Relaxed structures: F-43m AlP(100) on Pnma NdScO3(101)

4 cells of AlP(100) on 1 of NdScO3(101), with [01-1] along [010]; the film is strained by +4.0% and +3.6% in the plane and −3.8% along its normal. The learned potential PET-MAD placed the film on the substrate, for up to three pairs of terminations. DFT then relaxed up to 6 Å on each side of the interface, with the rest of the substrate held and the rest of the film rigid, and the same atoms of each slab alone.

The interface (28 Al, 20 Nd, 60 O, 28 P and 20 Sc atoms), relaxed in r2SCAN+rVV10:
156
Lattice="8.0038 0 0 0 8.0393 0 0 0 51.2" pbc="T T F"
O 2.001 2.743 6.796
Nd 2 4.778 7.638
Nd 2.001 0.82 7.831
O 0.358 6.884 7.944
O 3.641 6.89 7.944
O 4.557 3.765 8.097
O 7.451 3.767 8.098
Nd 6.003 1.866 8.264
Nd 6.003 5.589 8.252
O 6.004 7.78 9.436
O 0.377 1.428 9.54
O 3.632 1.429 9.538
O 2.002 4.022 9.796
Sc 4.01 7.438 9.939
Sc 7.997 7.436 9.938
Sc 0.011 3.464 10.067
Sc 3.993 3.466 10.069
O 6.003 2.838 10.339
O 4.476 5.459 10.434
O 7.541 5.458 10.441
O 2.002 7.269 10.521
Nd 2.002 1.309 11.803
Nd 2.001 5.334 11.91
O 0.427 3.095 12.085
O 3.574 3.099 12.084
O 4.396 7.883 12.061
O 7.612 7.884 12.061
Nd 6.006 5.758 12.221
Nd 6.005 1.596 12.329
O 6.003 3.797 13.508
O 0.458 5.544 13.691
O 3.544 5.544 13.691
O 2.001 0.112 13.83
Sc 0 3.544 14.106
Sc 4.002 3.544 14.106
Sc 0 7.564 14.106
Sc 4.002 7.564 14.106
O 6.003 6.976 14.382
O 4.459 1.544 14.521
O 7.546 1.544 14.521
O 2.001 3.291 14.704
Nd 2.001 5.455 15.826
Nd 2.001 1.319 15.948
O 4.459 4.039 16.108
O 7.546 4.039 16.108
O 0.458 7.228 16.12
O 3.544 7.228 16.12
Nd 6.003 1.908 16.281
Nd 6.003 5.811 16.402
O 6.003 7.975 17.524
O 0.458 1.683 17.707
O 3.544 1.683 17.707
O 2.001 4.29 17.846
Sc 0 3.703 18.122
Sc 4.002 3.703 18.122
Sc 0 7.722 18.122
Sc 4.002 7.722 18.122
O 6.003 3.115 18.399
O 4.459 5.723 18.538
O 7.546 5.723 18.538
O 2.001 7.47 18.721
Nd 2.001 1.594 19.843
Nd 2.001 5.497 19.964
O 4.459 0.178 20.124
O 7.546 0.178 20.124
O 0.458 3.366 20.137
O 3.544 3.366 20.137
Nd 6.003 6.086 20.297
Nd 6.003 1.95 20.419
O 6.036 4.16 21.605
O 3.608 5.847 21.73
O 0.378 5.851 21.687
O 1.955 0.413 21.839
Sc 4.025 3.856 22.133
Sc 8.001 7.848 22.14
Sc 3.95 7.856 22.085
Sc 0.026 3.864 22.164
O 4.43 1.836 22.394
O 5.968 7.383 22.434
O 7.555 1.856 22.48
O 2.027 3.726 22.774
Nd 2.099 1.701 23.881
O 4.654 4.007 24.104
O 3.415 7.699 24.061
Nd 5.929 1.975 24.228
Nd 2.055 5.769 24.153
O 0.23 7.291 24.232
Nd 6.009 5.968 24.262
O 7.624 4.271 24.36
O 0.334 1.758 25.369
O 3.728 1.861 25.471
O 4.262 5.901 25.708
O 6 0.201 26.042
O 1.981 4.287 26.088
Sc 3.823 7.872 26.126
Sc 0.028 3.525 26.227
Sc 4.106 3.864 26.164
Sc 0.13 8.021 26.196
O 6.011 2.982 26.497
O 1.903 7.031 26.458
Al 5.899 1.454 27.473
Al 1.963 5.53 27.469
P 7.789 5.327 28.306
P 3.847 1.146 28.516
P 7.982 1.284 28.51
P 3.959 5.15 28.583
Al 7.867 3.318 29.786
Al 3.96 7.194 29.837
Al 7.902 7.265 29.791
Al 3.828 3.172 29.855
P 5.879 3.217 31.122
P 1.905 7.221 31.108
P 1.832 3.204 31.153
P 5.939 7.217 31.156
Al 1.872 1.182 32.446
Al 5.903 1.204 32.445
Al 1.887 5.224 32.447
Al 5.894 5.208 32.457
P 3.889 1.198 33.767
P 7.891 1.198 33.767
P 3.889 5.218 33.767
P 7.891 5.218 33.767
Al 3.889 3.208 35.078
Al 7.891 3.208 35.078
Al 3.889 7.228 35.078
Al 7.891 7.228 35.078
P 1.888 3.208 36.396
P 5.89 3.208 36.396
P 1.888 7.227 36.396
P 5.89 7.227 36.396
Al 1.888 1.198 37.706
Al 5.89 1.198 37.706
Al 1.888 5.218 37.706
Al 5.89 5.218 37.706
P 3.889 1.198 39.025
P 7.891 1.198 39.025
P 3.889 5.218 39.025
P 7.891 5.218 39.025
Al 3.889 3.208 40.319
Al 7.89 3.208 40.346
Al 3.888 7.228 40.346
Al 7.89 7.227 40.319
P 1.909 3.208 41.653
P 5.869 3.207 41.655
P 1.867 7.227 41.655
P 5.911 7.227 41.653
Al 1.893 1.199 42.992
Al 5.893 1.196 42.992
Al 1.891 5.216 42.992
Al 5.895 5.218 42.992
Al 3.898 3.21 44.128
Al 7.9 7.23 44.128
P 3.893 1.021 44.337
P 7.896 1.38 44.336
P 7.895 5.041 44.337
P 3.894 5.4 44.336

The strained slab of F-43m AlP(100) alone (28 Al and 28 P atoms), relaxed in r2SCAN+rVV10:
56
Lattice="8.0038 0 0 0 8.0393 0 0 0 30.24" pbc="T T F"
P 0.108 1.169 7.152
P 3.705 1.169 7.153
Al 5.908 1.171 7.216
P 4.114 5.189 7.151
P 7.715 5.189 7.153
Al 1.913 5.193 7.257
Al 3.913 3.18 8.513
Al 7.909 3.179 8.514
Al 3.913 7.198 8.513
Al 7.907 7.198 8.514
P 1.91 3.19 9.862
P 5.91 3.165 9.866
P 1.909 7.182 9.862
P 5.909 7.208 9.866
Al 1.909 1.166 11.164
Al 5.91 1.167 11.184
Al 1.909 5.185 11.185
Al 5.91 5.186 11.165
P 3.91 1.164 12.492
P 7.912 1.164 12.492
P 3.91 5.183 12.492
P 7.912 5.183 12.492
Al 3.91 3.174 13.803
Al 7.911 3.174 13.803
Al 3.91 7.193 13.803
Al 7.911 7.193 13.803
P 1.909 3.174 15.121
P 5.911 3.174 15.121
P 1.909 7.193 15.121
P 5.911 7.193 15.121
Al 1.909 1.164 16.431
Al 5.91 1.164 16.431
Al 1.909 5.184 16.431
Al 5.91 5.184 16.431
P 3.91 1.164 17.75
P 7.912 1.164 17.75
P 3.91 5.183 17.75
P 7.912 5.183 17.75
Al 3.909 3.174 19.044
Al 7.911 7.193 19.044
Al 7.911 3.174 19.072
Al 3.909 7.194 19.072
P 1.929 3.174 20.378
P 5.889 3.173 20.38
P 1.887 7.193 20.38
P 5.931 7.193 20.378
Al 1.914 1.165 21.717
Al 5.914 1.162 21.717
Al 1.912 5.182 21.717
Al 5.916 5.184 21.717
Al 3.919 3.176 22.853
Al 7.921 7.195 22.853
P 3.914 0.987 23.062
P 7.917 1.346 23.061
P 7.916 5.006 23.062
P 3.915 5.366 23.061

The interface (28 Al, 20 Nd, 60 O, 28 P and 20 Sc atoms), relaxed in r2SCAN+rVV10:
156
Lattice="8.0038 0 0 0 8.0393 0 0 0 50.4" pbc="T T F"
O 4.148 5.357 6.77
O 7.839 5.355 6.769
O 1.999 7.581 6.822
Sc 4.019 7.372 6.923
Sc 7.984 7.371 6.924
Sc 0.087 3.422 7.024
Sc 3.914 3.421 7.023
O 4.236 1.444 7.157
O 7.769 1.445 7.158
O 2.002 3.339 7.423
O 6.001 7.408 7.479
Nd 2 1.162 8.721
Nd 2.007 5.432 8.768
Nd 6.003 1.415 8.905
O 4.529 3.627 8.877
O 7.473 3.625 8.878
O 0.376 7.106 8.935
O 3.625 7.113 8.935
Nd 6.007 5.596 8.955
O 6.002 7.638 10.426
O 0.458 1.384 10.548
O 3.542 1.385 10.549
O 1.999 3.93 10.586
Sc 4.042 3.382 10.915
Sc 7.962 3.381 10.914
Sc 4.024 7.441 10.957
Sc 7.981 7.438 10.957
O 6.002 2.809 11.204
O 4.396 5.413 11.297
O 7.61 5.412 11.297
O 2.001 7.152 11.531
Nd 2.001 1.277 12.654
Nd 2.001 5.18 12.775
O 0.458 3.05 12.948
O 3.544 3.05 12.948
O 4.459 7.9 12.935
O 7.546 7.9 12.935
Nd 6.003 5.769 13.108
Nd 6.003 1.633 13.229
O 6.003 3.797 14.352
O 0.458 5.544 14.535
O 3.544 5.544 14.535
O 2.001 0.112 14.674
Sc 0 3.544 14.95
Sc 4.002 3.544 14.95
Sc 0 7.564 14.95
Sc 4.002 7.564 14.95
O 6.003 6.976 15.226
O 4.459 1.544 15.365
O 7.546 1.544 15.365
O 2.001 3.291 15.548
Nd 2.001 5.455 16.67
Nd 2.001 1.319 16.792
O 4.459 4.039 16.952
O 7.546 4.039 16.952
O 0.458 7.228 16.964
O 3.544 7.228 16.964
Nd 6.003 1.908 17.124
Nd 6.003 5.811 17.246
O 6.003 7.975 18.368
O 0.458 1.683 18.551
O 3.544 1.683 18.551
O 2.001 4.29 18.69
Sc 0 3.703 18.966
Sc 4.002 3.703 18.966
Sc 0 7.722 18.966
Sc 4.002 7.722 18.966
O 6.003 3.115 19.242
O 4.459 5.723 19.382
O 7.546 5.723 19.382
O 2.001 7.47 19.564
Nd 2.009 1.597 20.653
Nd 1.982 5.504 20.788
O 7.567 0.224 20.943
O 4.44 0.203 20.972
O 0.438 3.328 21.01
O 3.531 3.405 20.97
Nd 6.017 6.047 21.162
Nd 6.009 1.955 21.275
O 6.019 4.061 22.448
O 0.285 5.815 22.367
O 3.485 5.919 22.554
O 2.007 0.481 22.699
Sc 0.036 7.806 22.942
Sc 0.041 3.874 22.994
Sc 3.958 3.92 22.974
Sc 3.992 7.906 22.974
O 6 7.337 23.208
O 4.404 1.9 23.399
O 7.595 1.877 23.581
O 1.988 3.658 23.689
Nd 1.779 1.5 24.787
O 4.548 4.614 24.807
O 0.574 7.278 24.778
Nd 2.248 5.678 24.975
Nd 5.806 2.537 25.126
O 3.712 7.588 25.105
O 7.673 4.385 25.207
Nd 6.14 6.344 25.256
O 6.511 0.482 26.286
Al 3.733 0.477 26.727
Al 7.965 4.21 26.963
P 2.143 4.17 27.582
P 1.619 0.173 27.656
P 5.8 0.173 27.747
P 5.837 4.101 27.772
Al 1.953 6.229 28.937
Al 1.977 2.126 28.955
Al 6.07 6.122 29.029
Al 5.975 2.173 29.152
P 3.993 6.224 30.275
P 0.015 2.176 30.37
P 3.938 2.175 30.362
P 0.024 6.172 30.375
Al 3.985 4.211 31.645
Al 3.981 0.158 31.658
Al 8 0.156 31.666
Al 7.995 4.175 31.682
P 1.989 0.159 32.986
P 5.99 0.159 32.986
P 1.989 4.179 32.986
P 5.99 4.179 32.986
Al 1.988 2.169 34.297
Al 5.99 2.169 34.297
Al 1.988 6.189 34.297
Al 5.99 6.189 34.297
P 3.99 2.169 35.615
P 7.991 2.169 35.615
P 3.99 6.189 35.615
P 7.991 6.189 35.615
Al 3.989 0.159 36.925
Al 7.991 0.159 36.925
Al 3.989 4.179 36.925
Al 7.991 4.179 36.925
P 1.989 0.159 38.244
P 5.99 0.159 38.244
P 1.989 4.179 38.244
P 5.99 4.179 38.244
Al 1.988 2.169 39.538
Al 5.99 6.189 39.538
Al 5.99 2.17 39.566
Al 1.988 6.189 39.566
P 0.008 2.169 40.872
P 3.968 2.168 40.874
P 4.01 6.189 40.872
P 7.97 6.188 40.874
Al 3.993 0.158 42.211
Al 7.996 0.16 42.211
Al 3.994 4.18 42.211
Al 7.994 4.177 42.211
Al 1.998 2.171 43.347
Al 6 6.191 43.347
P 5.995 0.341 43.555
P 5.995 4.002 43.556
P 1.994 4.361 43.555
P 1.993 8.021 43.556

The interface (28 Al, 20 Nd, 60 O, 28 P and 20 Sc atoms), relaxed in r2SCAN+rVV10:
156
Lattice="8.0038 0 0 0 8.0393 0 0 0 51.84" pbc="T T F"
O 4.573 3.626 6.759
O 7.425 3.628 6.759
Nd 6.005 1.806 7.042
Nd 6 5.289 7.114
O 6.003 7.574 7.838
O 0.049 1.425 8.455
O 3.952 1.425 8.456
Sc 0.08 3.462 8.686
Sc 3.921 3.46 8.689
O 2 3.775 8.88
Sc 4.037 7.547 8.885
Sc 7.968 7.547 8.885
O 4.387 5.516 9.045
O 7.62 5.517 9.045
O 6.003 3.201 9.107
O 2.001 7.362 9.265
Nd 2.002 1.492 10.524
Nd 2.002 5.354 10.611
O 4.498 7.816 10.787
O 7.508 7.817 10.787
O 0.301 3.073 10.852
O 3.701 3.075 10.852
Nd 6.005 5.652 10.934
Nd 6.005 1.749 10.978
O 6.003 3.802 12.335
O 0.458 5.544 12.417
O 3.544 5.544 12.417
O 2.001 0.112 12.556
Sc 0 3.544 12.832
Sc 4.002 3.544 12.832
Sc 0 7.564 12.832
Sc 4.002 7.564 12.832
O 6.003 6.976 13.108
O 4.459 1.544 13.247
O 7.546 1.544 13.247
O 2.001 3.291 13.43
Nd 2.001 5.455 14.552
Nd 2.001 1.319 14.674
O 4.459 4.039 14.834
O 7.546 4.039 14.834
O 0.458 7.228 14.847
O 3.544 7.228 14.847
Nd 6.003 1.908 15.007
Nd 6.003 5.811 15.128
O 6.003 7.975 16.25
O 0.458 1.683 16.433
O 3.544 1.683 16.433
O 2.001 4.29 16.572
Sc 0 3.703 16.849
Sc 4.002 3.703 16.849
Sc 0 7.722 16.849
Sc 4.002 7.722 16.849
O 6.003 3.115 17.125
O 4.459 5.723 17.264
O 7.546 5.723 17.264
O 2.001 7.47 17.447
Nd 2.001 1.594 18.569
Nd 2.001 5.497 18.69
O 4.459 0.178 18.851
O 7.546 0.178 18.851
O 0.458 3.366 18.863
O 3.544 3.366 18.863
Nd 6.003 6.086 19.023
Nd 6.003 1.95 19.145
O 6.003 4.114 20.267
O 0.458 5.861 20.45
O 3.544 5.861 20.45
O 2.001 0.429 20.589
Sc 0 3.861 20.865
Sc 4.002 3.861 20.865
Sc 0 7.881 20.865
Sc 4.002 7.881 20.865
O 6.003 7.293 21.141
O 7.566 1.849 21.327
O 4.478 1.852 21.28
O 1.994 3.552 21.383
Nd 2.031 5.671 22.575
Nd 2.017 1.646 22.704
O 4.248 4.439 22.786
O 7.761 4.546 22.827
O 3.528 7.6 22.879
O 0.516 7.535 22.979
Nd 6.004 2.033 23.091
Nd 5.92 5.971 23.151
O 6.075 0.077 24.347
O 3.683 1.94 24.397
O 0.407 1.92 24.552
O 1.976 4.491 24.592
O 6.045 3.741 24.662
Sc 4.023 7.959 24.792
Sc 4.082 3.947 24.875
Sc 0.002 4 24.858
Sc 0.077 7.892 24.881
O 4.279 6.026 25.139
O 2.103 7.906 25.676
O 7.793 6.091 25.919
Nd 1.931 2.117 26.533
O 3.415 3.685 26.739
Nd 2.42 5.733 26.681
O 0.236 3.725 26.868
Al 7.385 5.191 27.474
P 5.221 5.438 28.564
P 5.138 1.334 28.69
P 0.994 1.32 29.136
P 1.068 5.468 29.158
Al 3.18 1.286 29.827
Al 5.259 3.457 29.913
Al 5.386 7.339 29.974
Al 1.023 3.426 30.287
Al 1.036 7.371 30.423
P 3.188 3.347 31.453
P 3.236 7.425 31.509
P 7.041 3.384 31.573
P 7.065 7.411 31.679
Al 3.154 1.376 32.911
Al 7.104 1.4 32.882
Al 3.152 5.369 32.862
Al 7.11 5.37 32.878
P 1.127 1.375 34.205
P 5.129 1.375 34.205
P 1.127 5.394 34.205
P 5.129 5.394 34.205
Al 1.127 3.385 35.516
Al 5.129 3.385 35.516
Al 1.127 7.404 35.516
Al 5.129 7.404 35.516
P 3.128 3.385 36.834
P 7.13 3.385 36.834
P 3.128 7.404 36.834
P 7.13 7.404 36.834
Al 3.128 1.375 38.144
Al 7.13 1.375 38.144
Al 3.128 5.395 38.144
Al 7.13 5.395 38.144
P 1.127 1.375 39.462
P 5.129 1.375 39.462
P 1.127 5.394 39.462
P 5.129 5.394 39.462
Al 1.126 3.385 40.757
Al 5.128 3.385 40.784
Al 1.126 7.405 40.784
Al 5.128 7.404 40.757
P 3.107 3.384 42.093
P 7.151 3.385 42.091
P 3.149 7.404 42.091
P 7.108 7.404 42.093
Al 3.131 1.373 43.43
Al 7.135 1.376 43.43
Al 3.133 5.395 43.43
Al 7.133 5.393 43.43
Al 1.136 3.387 44.566
Al 5.138 7.407 44.566
P 1.131 1.198 44.775
P 5.134 1.557 44.774
P 5.133 5.217 44.775
P 1.132 5.577 44.774
